Relaxed surfaces of Sc2RuTc3 (P63/mmc)

Miller indices refer to the conventional cell with roughly a = 5.2 Å, c = 8.6 Å. A slab's termination, or an adsorbate's site, needn't be the most stable one. Unless it was free, the lattice is the bulk crystal's, which may come from another functional.

A (0001) slab (4 Ru, 8 Sc and 12 Tc atoms), relaxed in r2SCAN with the first 12 atoms held:
24
Lattice="5.1026 0 0 -2.5513 4.419 0 0 0 31.9811" pbc="T T F"
Ru 0 0 11.86
Sc 0 2.946 12.418
Tc 1.314 0.759 14.065
Tc 3.789 0.759 14.065
Tc 2.551 2.902 14.065
Sc 0 2.946 15.711
Ru 0 0 16.27
Sc 2.551 1.473 16.828
Tc 0 1.517 18.475
Tc -1.237 3.66 18.475
Tc 1.237 3.66 18.475
Sc 2.551 1.473 20.121
Ru 0 0 7.726
Sc 2.551 1.473 8.131
Tc 0 1.553 9.68
Tc -1.206 3.642 9.68
Tc 1.206 3.642 9.68
Sc 2.551 1.473 11.31
Ru 0 0 20.652
Sc 0 2.946 21.231
Tc 1.284 0.741 22.905
Tc 3.819 0.741 22.905
Tc 2.551 2.936 22.905
Sc 0 2.946 24.325

A (0001) slab (8 Ru, 16 Sc and 24 Tc atoms), relaxed in r2SCAN:
48
Lattice="5.1026 0 0 0 8.838 0 0 0 32.5394" pbc="T T F"
Ru 0 0.025 7.751
Sc 2.551 1.442 8.13
Sc 0 5.891 8.19
Tc 0 1.613 9.615
Tc 1.285 3.681 9.646
Tc 3.818 3.681 9.646
Tc 2.551 5.866 9.664
Tc 1.358 8.037 9.654
Tc 3.745 8.037 9.654
Sc 2.551 1.476 11.298
Sc 0 5.877 11.315
Ru 0 8.826 11.802
Ru 2.551 4.421 11.905
Sc 0 2.947 12.417
Sc 2.551 7.352 12.422
Tc 1.306 0.761 14.038
Tc 3.796 0.761 14.038
Tc 0 7.334 14.044
Tc 2.551 2.893 14.068
Tc 1.229 5.173 14.08
Tc 3.874 5.173 14.08
Sc 0 2.941 15.726
Sc 2.551 7.37 15.706
Ru 2.551 4.42 16.277
Ru 0 8.837 16.263
Sc 2.551 1.478 16.813
Sc 0 5.887 16.833
Tc 0 1.526 18.472
Tc 1.245 3.658 18.501
Tc 3.858 3.658 18.501
Tc 2.551 5.924 18.495
Tc 1.322 8.084 18.459
Tc 3.78 8.084 18.459
Sc 2.551 1.472 20.123
Sc 0 5.905 20.117
Ru 0 8.836 20.634
Ru 2.551 4.431 20.738
Sc 0 2.943 21.241
Sc 2.551 7.38 21.224
Tc 1.266 0.738 22.894
Tc 3.836 0.738 22.894
Tc 2.551 2.806 22.924
Tc 1.194 5.22 22.886
Tc 3.909 5.22 22.886
Tc 0 7.391 22.875
Sc 2.551 7.366 24.35
Sc 0 2.977 24.409
Ru 2.551 4.394 24.789

A (10-12) slab (8 Ru, 16 Sc and 24 Tc atoms), relaxed in r2SCAN:
48
Lattice="5.1026 0 0 0 12.4859 0 0 0 27.1357" pbc="T T F"
Sc 0 3.718 7.675
Tc 1.356 1.038 7.946
Tc 3.747 1.038 7.946
Sc 2.551 10.844 8.263
Tc 0 6.862 8.591
Ru 2.551 3.071 8.964
Ru 0 9.331 8.971
Tc 0 12.028 9.246
Sc 2.551 7.925 9.653
Tc 1.276 5.236 9.824
Tc 3.827 5.236 9.824
Sc 0 2.439 10.379
Sc 2.551 0.603 10.595
Tc 1.31 10.372 10.961
Tc 3.793 10.372 10.961
Sc 0 7.638 11.381
Tc 2.551 3.626 11.522
Ru 2.551 6.19 12.045
Ru 0 12.426 12.009
Tc 2.551 8.863 12.514
Sc 0 4.777 12.627
Tc 1.326 2.069 13.041
Tc 3.776 2.069 13.041
Sc 2.551 11.809 13.444
Sc 0 9.983 13.692
Tc 1.225 7.238 14.095
Tc 3.878 7.238 14.095
Sc 2.551 4.529 14.509
Tc 0 0.443 14.621
Ru 0 3.117 15.09
Ru 2.551 9.366 15.127
Tc 0 5.681 15.614
Sc 2.551 1.668 15.755
Tc 1.241 11.42 16.175
Tc 3.861 11.42 16.175
Sc 0 8.703 16.541
Sc 2.551 6.867 16.757
Tc 1.275 4.07 17.312
Tc 3.827 4.07 17.312
Sc 0 1.381 17.482
Tc 2.551 9.764 17.89
Ru 0 6.235 18.171
Ru 2.551 12.461 18.165
Tc 2.551 2.444 18.545
Sc 0 10.948 18.873
Tc 1.195 8.268 19.189
Tc 3.907 8.268 19.189
Sc 2.551 5.588 19.461

A (10-11) slab (12 Ru, 24 Sc and 36 Tc atoms), relaxed in r2SCAN:
72
Lattice="10.1894 0 0 -2.5553 9.8802 0 0 0 26.7525" pbc="T T F"
Ru 3.962 1.021 7.66
Sc 7.228 4.522 8.044
Sc 5.977 9.414 8.024
Tc 1.525 0.405 8.104
Tc 0.035 5.283 8.065
Sc 2.137 3.183 8.623
Sc 0.867 8.136 8.614
Tc 5.733 0.024 9.066
Tc 5.021 2.76 9.069
Tc 4.48 5.11 9.079
Tc 3.85 7.577 9.071
Ru 7.497 1.938 9.455
Ru 6.304 6.899 9.477
Tc -0.055 1.33 9.654
Tc -0.65 3.735 9.655
Tc -1.284 6.3 9.666
Tc -1.924 8.723 9.657
Sc 3.035 0.789 10.348
Sc 1.746 5.719 10.35
Sc 6.865 4.411 11.017
Tc 2.572 8.56 11.044
Sc 5.573 9.345 11.01
Tc 3.836 3.638 11.061
Ru 1.235 2.974 11.429
Ru -0.021 7.883 11.434
Sc 5.868 1.519 11.804
Tc 8.89 2.279 11.754
Sc 4.586 6.456 11.812
Tc 7.626 7.266 11.774
Sc 0.772 0.207 12.441
Sc -0.518 5.131 12.437
Tc 3.165 2.091 13.078
Tc 2.491 4.638 13.071
Tc 1.876 7.036 13.06
Tc 1.233 9.583 13.069
Ru 5.08 3.959 13.377
Ru 3.8 8.878 13.376
Tc 8.27 0.867 13.674
Tc 7.647 3.255 13.684
Tc 7.004 5.802 13.692
Tc 6.389 8.2 13.682
Sc 0.474 2.751 14.311
Sc -0.791 7.706 14.316
Sc 5.567 1.439 14.949
Sc 4.294 6.382 14.941
Tc 2.545 0.678 14.998
Tc 1.254 5.572 14.978
Ru 8.901 4.954 15.319
Ru -2.545 9.863 15.324
Sc 3.307 3.492 15.742
Tc 6.308 4.277 15.709
Sc 2.015 8.427 15.735
Tc 5.044 9.2 15.692
Sc 8.401 2.168 16.405
Sc 7.134 7.118 16.402
Tc 1.301 1.627 17.099
Tc 0.615 4.115 17.096
Tc -0.025 6.538 17.086
Tc -0.659 9.103 17.097
Ru 3.938 1.019 17.298
Ru 2.576 5.939 17.275
Tc 6.415 0.197 17.684
Tc 5.702 2.934 17.686
Tc 5.03 5.261 17.682
Tc 4.4 7.728 17.673
Sc 8.013 4.702 18.138
Sc 6.743 9.655 18.13
Tc -0.279 2.553 18.649
Sc 2.903 3.424 18.728
Tc -1.345 7.554 18.688
Sc 1.652 8.315 18.708
Ru 7.474 1.937 19.092

A (10-13) slab (10 Ru, 20 Sc and 30 Tc atoms), relaxed in r2SCAN with the first 19 atoms held:
60
Lattice="5.1026 0 0 2.5513 15.9228 0 0 0 26.9101" pbc="T T F"
Tc 3.789 14.096 11.313
Tc 6.416 14.096 11.313
Sc 2.551 0.907 11.473
Tc 5.103 4.927 12.117
Ru 2.551 8.564 12.345
Tc 5.103 12.202 12.574
Sc 5.103 0.299 13.218
Tc 1.314 3.032 13.377
Tc 3.789 3.032 13.377
Sc 2.551 5.802 13.512
Sc 5.103 7.647 13.626
Ru 5.103 14.686 13.569
Tc 3.865 10.417 13.761
Tc 6.34 10.417 13.761
Sc 2.551 13.151 13.92
Tc 2.551 1.248 14.565
Ru 5.103 4.885 14.793
Tc 2.551 8.523 15.022
Sc 5.103 12.543 15.666
Ru 5.103 0.228 7.708
Tc 2.551 3.985 7.874
Sc 5.103 7.728 8.35
Tc 3.916 10.405 8.545
Tc 6.29 10.405 8.545
Sc 2.551 13.133 8.742
Ru 2.551 6.156 8.777
Sc 5.103 15.124 8.814
Tc 1.398 1.934 8.85
Tc 3.705 1.934 8.85
Sc 5.103 4.554 9.091
Tc 2.551 8.7 9.553
Ru 5.103 12.277 9.847
Tc 2.551 15.873 10.153
Sc 2.551 3.986 10.814
Tc 1.229 6.747 10.934
Tc 3.873 6.747 10.934
Ru 5.103 2.426 11.116
Sc 5.103 9.485 11.073
Sc 2.551 11.304 11.193
Sc 5.103 2.183 15.924
Ru 2.551 11.059 15.938
Tc 3.783 15.29 15.868
Tc 6.422 15.29 15.868
Sc 2.551 4.004 16.062
Tc 1.299 6.739 16.225
Tc 3.803 6.739 16.225
Sc 5.103 9.507 16.324
Tc 2.551 13.489 17.127
Ru 2.551 1.226 17.288
Tc 5.103 4.837 17.558
Sc 2.551 8.952 17.977
Tc 3.813 11.555 18.241
Tc 6.393 11.555 18.241
Sc 5.103 14.217 18.29
Sc 5.103 0.445 18.356
Ru 5.103 7.537 18.358
Tc 1.358 3.129 18.561
Tc 3.744 3.129 18.561
Sc 2.551 5.829 18.771
Tc 5.103 9.81 19.283

A (11-22) slab (10 Ru, 20 Sc and 30 Tc atoms), relaxed in r2SCAN:
60
Lattice="8.838 0 0 0 10.1894 0 0 0 25.9418" pbc="T T F"
Tc 2.923 0.577 7.666
Sc 7.214 2.081 8.287
Sc 6.025 7.231 8.331
Tc 0.882 0.004 8.47
Tc 5.161 10.102 8.614
Ru 4.273 2.422 8.659
Tc 3.861 4.898 8.688
Tc 8.197 5.156 8.717
Ru 0.019 7.567 8.716
Sc 1.471 2.933 8.908
Sc 2.904 8.163 8.903
Tc 6.04 4.435 9.499
Tc 7.342 9.547 9.523
Sc 2.925 0.726 10.558
Sc 1.522 5.862 10.584
Ru 4.402 6.377 10.641
Ru 8.794 1.245 10.724
Tc 8.144 3.796 10.697
Tc 5.198 8.889 10.737
Tc 3.643 3.776 10.832
Tc 0.725 8.865 10.805
Sc 5.867 1.749 11.021
Sc 7.412 6.826 11.042
Tc 1.511 3.134 11.92
Tc 2.909 8.236 11.912
Sc 5.874 4.589 12.601
Sc 7.38 9.695 12.651
Tc 8.052 2.507 12.985
Tc 3.64 2.558 12.973
Ru 0 5.079 12.971
Tc 5.198 7.599 12.969
Tc 0.786 7.651 12.956
Ru 4.419 10.174 12.971
Sc 1.458 0.463 13.291
Sc 2.964 5.569 13.341
Tc 5.929 1.922 14.03
Tc 7.327 7.023 14.022
Sc 1.426 3.332 14.9
Sc 2.971 8.409 14.921
Tc 8.113 1.292 15.137
Tc 5.195 6.382 15.109
Tc 3.64 1.269 15.205
Tc 0.694 6.362 15.245
Ru 0.044 8.912 15.218
Ru 4.436 3.78 15.301
Sc 7.316 4.296 15.358
Sc 5.913 9.431 15.384
Tc 1.496 0.611 16.419
Tc 2.798 5.722 16.443
Sc 5.934 1.994 17.039
Sc 7.367 7.224 17.033
Ru 8.819 2.591 17.226
Tc 0.641 5.002 17.224
Tc 3.678 0.056 17.327
Tc 4.977 5.259 17.254
Ru 4.565 7.736 17.283
Tc 7.956 10.154 17.472
Sc 2.813 2.926 17.611
Sc 1.624 8.076 17.655
Tc 5.915 9.58 18.275

A (20-23) slab (12 Ru, 24 Sc and 36 Tc atoms), relaxed in r2SCAN with the first 30 atoms held:
72
Lattice="5.1026 0 0 2.5513 22.0657 0 0 0 26.175" pbc="T T F"
Ru 2.551 4.396 10.942
Sc 5.103 21.612 10.983
Sc 2.551 14.54 11.195
Tc 1.237 6.614 11.66
Tc 3.865 6.614 11.66
Tc 2.551 17.607 11.713
Ru 2.551 20.281 11.825
Tc 5.103 0.889 11.937
Tc 3.789 11.883 11.99
Tc 6.416 11.883 11.99
Sc 5.103 3.957 12.454
Sc 5.103 9.252 12.749
Ru 5.103 14.101 12.708
Sc 5.103 18.95 12.667
Sc 2.551 2.179 12.961
Tc 3.789 16.319 13.426
Tc 6.416 16.319 13.426
Tc 2.551 5.247 13.479
Ru 2.551 7.921 13.591
Tc 2.551 10.595 13.703
Tc 3.865 21.588 13.756
Tc 6.34 21.588 13.756
Sc 2.551 13.662 14.221
Sc 5.103 6.59 14.433
Ru 5.103 1.741 14.474
Sc 2.551 18.957 14.515
Sc 5.103 11.885 14.727
Tc 1.314 3.959 15.192
Tc 3.789 3.959 15.192
Tc 5.103 14.952 15.245
Sc 5.103 2.181 7.598
Sc 5.103 17.183 7.875
Ru 2.551 0.812 8.337
Tc 5.103 20.38 8.349
Tc 2.551 3.452 8.588
Tc 3.752 14.541 8.551
Tc 6.453 14.541 8.551
Sc 2.551 6.682 9.055
Sc 2.551 11.934 9.234
Ru 2.551 16.711 9.242
Sc 2.551 21.582 9.214
Sc 5.103 4.827 9.507
Tc 3.822 18.97 9.81
Tc 6.383 18.97 9.81
Tc 5.103 8.015 10.033
Tc 5.103 13.262 10.085
Tc 1.228 2.145 10.219
Tc 3.875 2.145 10.219
Ru 5.103 10.503 10.153
Sc 5.103 16.309 10.727
Sc 2.551 9.267 10.994
Tc 5.103 20.281 15.41
Ru 5.103 17.596 15.467
Tc 1.268 9.192 15.619
Tc 3.835 9.192 15.619
Sc 2.551 1.313 15.942
Sc 2.551 6.558 16.193
Ru 2.551 11.439 16.178
Sc 2.551 16.294 16.264
Sc 2.551 21.547 16.574
Tc 3.768 13.61 16.827
Tc 6.437 13.61 16.827
Ru 5.103 5.235 17.044
Tc 5.103 2.549 17.112
Tc 5.103 7.714 17.07
Tc 3.668 18.915 17.227
Tc 6.538 18.915 17.227
Sc 5.103 10.97 17.545
Ru 5.103 21.15 17.713
Sc 2.551 3.831 17.942
Tc 1.371 1.241 18.596
Tc 3.732 1.241 18.596

A (11-21) slab (10 Ru, 20 Sc and 30 Tc atoms), relaxed in r2SCAN with the first 21 atoms held:
60
Lattice="8.838 0 0 4.419 9.1813 0 0 0 27.1175" pbc="T T F"
Sc 2.946 2.282 11.584
Ru 8.838 2.818 11.739
Sc 5.892 3.354 11.894
Tc 5.178 0.356 12.315
Tc 0.759 0.335 12.388
Tc 10.355 4.936 12.352
Sc 5.892 6.518 12.809
Ru 8.838 7.054 12.964
Sc 11.784 7.591 13.12
Tc 3.66 4.592 13.54
Tc 8.079 4.571 13.614
Tc 7.321 9.172 13.577
Sc 7.365 1.573 14.035
Ru 4.419 2.109 14.19
Sc 1.473 2.646 14.345
Tc 5.936 4.227 14.802
Tc 5.178 8.829 14.766
Tc 9.597 8.807 14.839
Sc 10.311 5.809 15.26
Ru 4.419 6.345 15.415
Sc 7.365 6.882 15.57
Tc 0.961 1.691 7.68
Tc 10.426 6.376 7.695
Sc 6.057 8.037 7.945
Ru 8.873 8.449 8.345
Sc 11.81 8.932 8.32
Tc 3.076 1.416 8.634
Tc 3.632 6.033 8.603
Tc 8.176 6.02 8.719
Sc 7.342 3.07 9.13
Ru 4.437 3.522 9.405
Sc 10.405 4.055 9.378
Tc 5.99 5.666 9.763
Tc 0.739 1.073 9.855
Tc 5.243 1.105 9.875
Sc 10.352 7.19 10.421
Ru 4.471 7.766 10.494
Sc 7.408 8.329 10.686
Tc 7.265 0.725 11.111
Tc 8.09 5.278 11.084
Tc 3.732 5.287 11.171
Tc 8.065 3.885 15.992
Tc 11.688 8.449 16.037
Tc 3.724 3.882 16.101
Sc 2.989 0.837 16.455
Ru 8.829 1.366 16.726
Sc 5.947 1.924 16.743
Tc 5.146 8.082 17.283
Tc 9.613 8.152 17.302
Tc 10.428 3.526 17.359
Sc 5.914 5.16 17.756
Ru 8.748 5.712 17.823
Sc 11.671 6.126 18.061
Tc 3.817 3.071 18.295
Tc 8.309 3.232 18.34
Tc 7.458 7.736 18.49
Sc 7.37 0.131 18.886
Ru 4.435 0.768 18.873
Sc 1.621 1.079 19.165
Tc 5.265 7.474 19.472

A (11-23) slab (12 Ru, 24 Sc and 36 Tc atoms), relaxed in r2SCAN with the first 29 atoms held:
72
Lattice="8.838 0 0 4.419 11.6778 0 0 0 26.4325" pbc="T T F"
Sc 7.365 5.411 11.188
Tc 1.517 1.651 11.304
Tc 5.178 7.515 11.275
Tc 9.597 7.465 11.333
Sc 11.784 9.57 11.42
Ru 8.838 9.992 11.786
Tc 3.66 0.84 12.238
Sc 5.892 10.413 12.151
Tc 8.079 0.79 12.296
Tc 2.902 6.654 12.267
Sc 5.892 2.895 12.383
Ru 8.838 3.317 12.749
Sc 2.946 3.738 13.115
Tc 9.597 5.843 13.202
Tc 10.355 11.657 13.231
Tc 5.178 5.793 13.26
Sc 7.365 7.898 13.347
Ru 4.419 8.319 13.712
Sc 10.311 8.741 14.078
Tc 7.321 4.982 14.194
Tc 8.079 10.796 14.223
Tc 12.498 10.846 14.165
Sc 1.473 1.223 14.31
Ru 4.419 1.645 14.676
Sc 7.365 2.066 15.042
Tc 5.178 4.171 15.129
Tc 9.597 4.121 15.186
Tc 5.936 9.985 15.158
Sc 2.946 6.226 15.273
Tc 9.797 10.811 7.627
Sc 7.295 1.322 7.748
Tc 10.37 4.947 7.698
Ru 4.546 1.478 8.16
Sc 1.596 2.164 8.425
Tc 3.594 4.21 8.385
Tc 8.136 4.126 8.508
Tc 11.879 10.093 8.53
Sc 6.065 6.323 8.56
Ru 8.999 6.654 8.982
Tc 5.919 3.404 9.262
Sc 2.94 7.142 9.262
Tc 9.538 9.158 9.299
Tc 5.129 9.187 9.407
Sc 7.411 11.221 9.535
Ru 0.032 0.029 9.808
Tc 7.249 8.349 10.242
Sc 5.89 0.394 10.266
Tc 8.09 2.523 10.314
Tc 3.73 2.474 10.403
Sc 10.358 4.572 10.519
Ru 4.476 5.04 10.78
Ru 8.856 6.579 15.713
Sc 5.966 7.038 15.932
Tc 8.084 9.163 16.061
Tc 2.933 3.289 16.186
Tc 3.725 9.075 16.187
Sc 10.289 11.23 16.186
Ru 4.408 11.583 16.678
Sc 2.938 0.413 16.934
Tc 9.591 2.53 17.037
Tc 5.223 2.35 17.241
Sc 7.361 4.489 17.202
Tc 10.457 8.247 17.153
Ru 4.501 4.987 17.438
Tc 3.921 7.359 17.824
Tc 7.526 1.589 17.867
Sc 10.494 5.305 17.886
Tc 8.351 7.583 17.962
Sc 6.012 9.478 18.056
Ru 8.951 10.155 18.342
Sc 11.684 10.363 18.715
Tc 5.123 0.74 18.835

A (10-13) slab (20 Ru, 40 Sc and 60 Tc atoms), relaxed in r2SCAN:
120
Lattice="10.2053 0 0 2.5513 15.9228 0 0 0 27.1385" pbc="T T F"
Ru 10.242 0.319 7.703
Tc 7.754 3.797 7.851
Tc 2.442 3.865 7.859
Sc 10.156 7.708 8.349
Sc 5.146 7.692 8.353
Tc 4.016 10.381 8.544
Tc 6.458 10.403 8.514
Tc 8.853 10.409 8.506
Tc 11.288 10.388 8.534
Sc 2.56 13.119 8.733
Tc 1.425 2.042 8.822
Tc 8.814 2.021 8.821
Ru 7.621 6.036 8.781
Ru 2.571 6.101 8.78
Sc 7.657 13.045 8.782
Sc 5.075 15.166 8.848
Tc 3.9 1.904 8.926
Tc 6.309 1.9 8.928
Sc 10.239 15.16 8.856
Sc 5.104 4.524 9.114
Sc 10.198 4.591 9.153
Tc 2.552 8.776 9.478
Tc 7.649 8.534 9.632
Ru 5.077 12.248 9.84
Ru 10.237 12.254 9.835
Tc 0.004 0.011 10.132
Tc 7.658 15.855 10.072
Sc 2.569 3.988 10.818
Sc 7.64 3.971 10.828
Tc 8.978 6.718 10.942
Tc 1.265 6.769 10.891
Tc 3.858 6.753 10.908
Tc 6.299 6.691 10.965
Sc 10.194 9.479 11.039
Ru 10.211 2.407 11.145
Sc 5.115 9.459 11.053
Ru 5.1 2.457 11.221
Sc 2.556 11.302 11.165
Sc 7.649 11.27 11.205
Tc 3.784 14.11 11.295
Tc 6.415 14.083 11.284
Tc 8.89 14.084 11.284
Tc 11.532 14.112 11.293
Sc 2.567 0.935 11.484
Sc 7.643 0.93 11.49
Tc 10.203 4.966 12.113
Tc 5.11 4.924 12.19
Ru 2.55 8.557 12.29
Ru 7.653 8.528 12.364
Tc 5.094 12.216 12.549
Tc 10.211 12.228 12.543
Sc 5.102 0.3 13.236
Sc 10.211 0.309 13.236
Tc 3.764 3.036 13.426
Tc 6.449 3.02 13.44
Tc 8.9 3.04 13.387
Tc 1.306 3.054 13.373
Sc 2.555 5.811 13.512
Sc 7.653 5.795 13.537
Sc 5.099 7.638 13.627
Sc 10.207 7.655 13.601
Ru 5.103 14.686 13.569
Ru 10.205 14.686 13.569
Tc 3.89 10.414 13.712
Tc 11.41 10.43 13.698
Tc 6.347 10.396 13.766
Tc 8.959 10.409 13.752
Sc 2.552 13.15 13.902
Sc 7.648 13.14 13.903
Tc 2.56 1.233 14.59
Tc 7.649 1.221 14.596
Ru 5.104 4.893 14.849
Ru 10.206 4.922 14.774
Tc 2.544 8.525 14.948
Tc 7.656 8.484 15.025
Sc 10.216 12.52 15.649
Sc 5.087 12.515 15.654
Tc 6.421 15.263 15.843
Tc 8.879 15.261 15.845
Sc 10.21 2.18 15.933
Ru 2.554 10.992 15.918
Tc 3.79 15.29 15.855
Tc 11.521 15.288 15.854
Sc 5.098 2.148 15.973
Ru 7.648 11.043 15.994
Sc 2.539 3.99 16.085
Sc 7.666 3.971 16.099
Tc 3.796 6.697 16.23
Tc 6.389 6.68 16.248
Tc 8.881 6.731 16.197
Tc 1.355 6.759 16.174
Sc 5.085 9.461 16.32
Sc 10.219 9.478 16.311
Tc 7.65 13.439 17.007
Tc 2.547 13.518 17.066
Ru 2.577 1.202 17.299
Ru 7.622 1.196 17.304
Tc 10.21 4.916 17.506
Tc 5.102 4.674 17.66
Sc 2.55 8.926 18.024
Sc 7.661 8.858 17.985
Tc 3.754 11.546 18.212
Tc 11.55 11.55 18.21
Tc 6.229 11.408 18.316
Tc 9.045 11.429 18.318
Sc 5.13 14.207 18.291
Sc 10.171 14.213 18.283
Sc 5.094 0.331 18.406
Sc 10.202 0.405 18.357
Ru 5.083 7.348 18.359
Ru 10.238 7.414 18.357
Tc 1.196 3.046 18.625
Tc 9.006 3.041 18.632
Tc 3.638 3.068 18.594
Tc 6.571 3.061 18.605
Sc 7.704 5.741 18.79
Sc 2.508 5.758 18.785
Tc 5.212 9.584 19.28
Tc 10.105 9.652 19.288
Ru 7.617 13.131 19.435
